Relaxed surfaces of AsBa2 (P-3m1)

Miller indices refer to the conventional cell with roughly a = 4.7 Å, c = 8.0 Å. A slab's termination, or an adsorbate's site, needn't be the most stable one. Unless it was free, the lattice is the bulk crystal's, which may come from another functional.

A (0001) slab (2 As and 4 Ba atoms), relaxed in r2SCAN+rVV10:
6
Lattice="4.7184 0 0 -2.3592 4.0863 0 0 0 27.4907" pbc="T T F"
Ba 2.359 1.362 8.006
As 0 0 9.656
Ba 0 2.724 11.495
Ba 2.359 1.362 15.996
As 0 0 17.834
Ba 0 2.724 19.485
